Relaxed structures: Fm-3m SrTe(100) on Fm-3m NaI(100)

5 cells of SrTe(100) on 5 of NaI(100), with [03-1] along [01-3]; the film is strained by −4.5% and −4.5% in the plane and +1.1% along its normal. The learned potential PET-MAD placed the film on the substrate, for up to three pairs of terminations. DFT then relaxed up to 6 Å on each side of the interface, with the rest of the substrate held and the rest of the film rigid, and the same atoms of each slab alone.

The interface (30 I, 30 Na, 30 Sr and 30 Te atoms), relaxed in r2SCAN+rVV10:
120
Lattice="4.512 9.0239 0 -9.0239 4.512 0 0 0 50.4" pbc="T T F"
I -9.018 4.511 6.901
I -4.506 4.511 6.901
I 0.006 4.511 6.901
I -4.506 9.023 6.901
I 0.006 9.023 6.901
Na -2.249 2.256 7.074
Na -6.761 6.768 7.074
Na -2.249 6.768 7.074
Na 2.263 6.768 7.074
Na -2.249 11.28 7.074
Na -9.012 4.517 10.111
Na -4.5 4.517 10.111
Na 0.012 4.517 10.111
Na -4.5 9.028 10.111
Na 0.012 9.029 10.111
I -2.253 2.257 10.177
I -6.765 6.769 10.177
I -2.253 6.769 10.177
I 2.259 6.769 10.177
I -2.253 11.281 10.177
I 0 0 13.334
Na -2.256 2.256 13.334
I -4.512 4.512 13.334
I 0 4.512 13.334
Na -6.768 6.768 13.334
Na -2.256 6.768 13.334
Na 2.256 6.768 13.334
I -4.512 9.024 13.334
I 0 9.024 13.334
Na -2.256 11.28 13.334
Na 0 0 16.524
I -2.256 2.256 16.524
Na -4.512 4.512 16.524
Na 0 4.512 16.524
I -6.768 6.768 16.524
I -2.256 6.768 16.524
I 2.256 6.768 16.524
Na -4.512 9.024 16.524
Na 0 9.024 16.524
I -2.256 11.28 16.524
I 0.004 0.034 19.695
Na -2.308 2.254 19.737
I -4.518 4.535 19.711
I 0.005 4.486 19.691
Na -6.754 6.758 19.716
Na -2.247 6.805 19.705
Na 2.254 6.795 19.724
I -4.557 9.017 19.712
I 0.018 9.018 19.72
Na -2.246 11.248 19.69
Na -0.027 4.477 22.73
Na -8.982 4.522 22.771
I -2.266 11.212 22.8
Na -4.495 4.57 22.858
I -2.219 6.811 22.857
I 2.288 6.821 22.937
Na -4.59 9.053 22.877
I -2.357 2.301 22.99
I -6.77 6.727 23.103
Na 0.013 8.988 23.088
Te 0.343 8.505 26.486
Te -3.267 5.772 26.636
Sr -6.418 6.249 26.649
Te -5.941 9.395 26.584
Te -0.528 2.182 26.661
Sr -3.684 2.628 26.666
Sr 3.507 8.034 26.731
Sr -2.794 8.953 26.728
Te -2.353 12.126 26.699
Sr -0.099 5.347 26.792
Sr -0.542 2.181 30.008
Te -3.701 2.629 30.022
Sr -3.269 5.786 29.999
Te -6.414 6.251 30.036
Te 3.502 8.043 30.036
Sr 0.353 8.513 29.983
Te -2.797 8.948 30.034
Sr -5.953 9.394 29.991
Sr -2.349 12.12 30.015
Te -0.093 5.354 30.05
Te -0.547 2.186 33.388
Sr -3.706 2.637 33.388
Sr -0.096 5.344 33.388
Te -3.254 5.796 33.388
Sr -6.413 6.247 33.388
Sr 3.514 8.052 33.388
Te 0.355 8.503 33.388
Sr -2.803 8.954 33.388
Te -5.962 9.405 33.388
Te -2.352 12.112 33.388
Sr -0.547 2.186 36.764
Te -3.706 2.637 36.764
Te -0.096 5.344 36.764
Sr -3.254 5.796 36.764
Te -6.413 6.247 36.764
Te 3.514 8.052 36.764
Sr 0.355 8.503 36.764
Te -2.803 8.954 36.764
Sr -5.962 9.405 36.764
Sr -2.352 12.112 36.764
Te -0.542 2.19 40.101
Te -3.249 5.799 40.101
Te 0.361 8.506 40.101
Te -5.956 9.409 40.101
Te -2.346 12.116 40.101
Sr -3.701 2.639 40.151
Sr -0.091 5.346 40.151
Sr -6.408 6.249 40.151
Sr 3.518 8.053 40.151
Sr -2.799 8.956 40.151
Sr -0.54 2.19 43.387
Sr -3.247 5.8 43.387
Sr 0.362 8.507 43.387
Sr -5.954 9.409 43.387
Sr -2.345 12.116 43.387
Te -3.698 2.643 43.543
Te -0.088 5.35 43.543
Te -6.405 6.252 43.543
Te 3.521 8.057 43.543
Te -2.795 8.959 43.543

The strained slab of Fm-3m SrTe(100) alone (30 Sr and 30 Te atoms), relaxed in r2SCAN+rVV10:
60
Lattice="4.512 9.0239 0 -9.0239 4.512 0 0 0 30.24" pbc="T T F"
Te -0.549 2.195 6.654
Te -3.254 5.804 6.653
Te 0.354 8.51 6.656
Te -5.963 9.414 6.656
Te -2.353 12.12 6.653
Sr -3.708 2.644 6.809
Sr -0.097 5.351 6.812
Sr -6.414 6.254 6.81
Sr 3.512 8.06 6.811
Sr -2.806 8.961 6.811
Sr -0.551 2.191 10.041
Sr -3.259 5.801 10.041
Sr 0.352 8.508 10.039
Sr -5.965 9.41 10.042
Sr -2.356 12.117 10.041
Te -3.709 2.644 10.095
Te -0.1 5.351 10.097
Te -6.416 6.253 10.095
Te 3.51 8.058 10.097
Te -2.806 8.96 10.097
Te -0.555 2.19 13.432
Sr -3.714 2.641 13.432
Sr -0.104 5.348 13.432
Te -3.262 5.799 13.432
Sr -6.421 6.251 13.432
Sr 3.506 8.055 13.432
Te 0.347 8.507 13.432
Sr -2.811 8.958 13.432
Te -5.97 9.409 13.432
Te -2.36 12.116 13.432
Sr -0.555 2.19 16.808
Te -3.714 2.641 16.808
Te -0.104 5.348 16.808
Sr -3.262 5.799 16.808
Te -6.421 6.251 16.808
Te 3.506 8.055 16.808
Sr 0.347 8.507 16.808
Te -2.811 8.958 16.808
Sr -5.97 9.409 16.808
Sr -2.36 12.116 16.808
Te -0.55 2.194 20.145
Te -3.257 5.803 20.145
Te 0.353 8.51 20.145
Te -5.964 9.413 20.145
Te -2.354 12.12 20.145
Sr -3.709 2.643 20.195
Sr -0.099 5.35 20.195
Sr -6.416 6.253 20.195
Sr 3.51 8.057 20.195
Sr -2.807 8.96 20.195
Sr -0.548 2.194 23.431
Sr -3.255 5.804 23.431
Sr 0.354 8.511 23.431
Sr -5.962 9.413 23.431
Sr -2.353 12.12 23.431
Te -3.706 2.647 23.587
Te -0.096 5.354 23.587
Te -6.413 6.256 23.587
Te 3.514 8.061 23.587
Te -2.803 8.963 23.587
